Relaxed structures from a DFT study of gaseous Ni(CO)3(NMe3); name: tricarbonyl(trimethylamine)nickel

They can include metastable forms and fragments. An ion may have rearranged or come apart. Learned potentials proposed many of the starting structures.

The neutral form of Ni(CO)3(NMe3) (6 C, 9 H, 1 N, 1 Ni and 3 O atoms, singlet), relaxed in ωB97X-D3(BJ):
20
pbc="F F F"
Ni -0.024 1.271 -0.851
C -1.759 1.569 -1.259
O -2.845 1.793 -1.538
C 0.678 2.581 0.178
O 1.115 3.438 0.795
C 0.983 0.915 -2.309
O 1.61 0.726 -3.246
C 1.393 -0.792 0.741
N 0.01 -0.504 0.338
C -0.518 -1.627 -0.449
C -0.821 -0.306 1.532
H 1.449 -1.71 1.358
H 1.791 0.052 1.32
H 2.018 -0.923 -0.152
H -1.546 -1.404 -0.766
H -0.517 -2.565 0.139
H 0.098 -1.768 -1.348
H -0.823 -1.208 2.175
H -1.853 -0.081 1.23
H -0.437 0.544 2.112

The cation of Ni(CO)3(NMe3) (6 C, 9 H, 1 N, 1 Ni and 3 O atoms, charge +1, doublet), relaxed in ωB97X-D3(BJ):
20
pbc="F F F"
Ni 0.154 1.022 -0.964
C -1.726 1.238 -1.473
O -2.808 1.436 -1.708
C 0.984 2.383 0.173
O 1.375 3.201 0.839
C 1.04 1.379 -2.683
O 1.562 1.532 -3.665
C 1.339 -0.85 0.874
N -0.019 -0.511 0.39
C -0.585 -1.682 -0.318
C -0.881 -0.165 1.539
H 1.307 -1.728 1.542
H 1.76 -0.003 1.432
H 1.993 -1.081 0.021
H -1.605 -1.458 -0.658
H -0.622 -2.56 0.349
H 0.039 -1.929 -1.19
H -0.949 -1.011 2.244
H -1.892 0.083 1.187
H -0.467 0.704 2.07

The anion of Ni(CO)3(NMe3) (6 C, 9 H, 1 N, 1 Ni and 3 O atoms, charge -1, doublet), relaxed in ωB97X-D3(BJ):
20
pbc="F F F"
Ni -1.369 2.363 -1.209
C -2.449 1.029 -0.773
O -3.117 0.127 -0.466
C -1.103 3.69 -0.064
O -0.913 4.546 0.7
C -0.476 2.323 -2.74
O 0.129 2.283 -3.733
C 1.37 -2.313 1.251
N 1.153 -1.087 0.514
C 0.404 -1.33 -0.711
C 0.493 -0.082 1.336
H 0.418 -2.791 1.583
H 1.978 -2.113 2.149
H 1.913 -3.041 0.625
H 0.248 -0.382 -1.247
H -0.598 -1.771 -0.515
H 0.968 -2.02 -1.361
H -0.497 -0.427 1.71
H 0.32 0.833 0.748
H 1.127 0.164 2.204
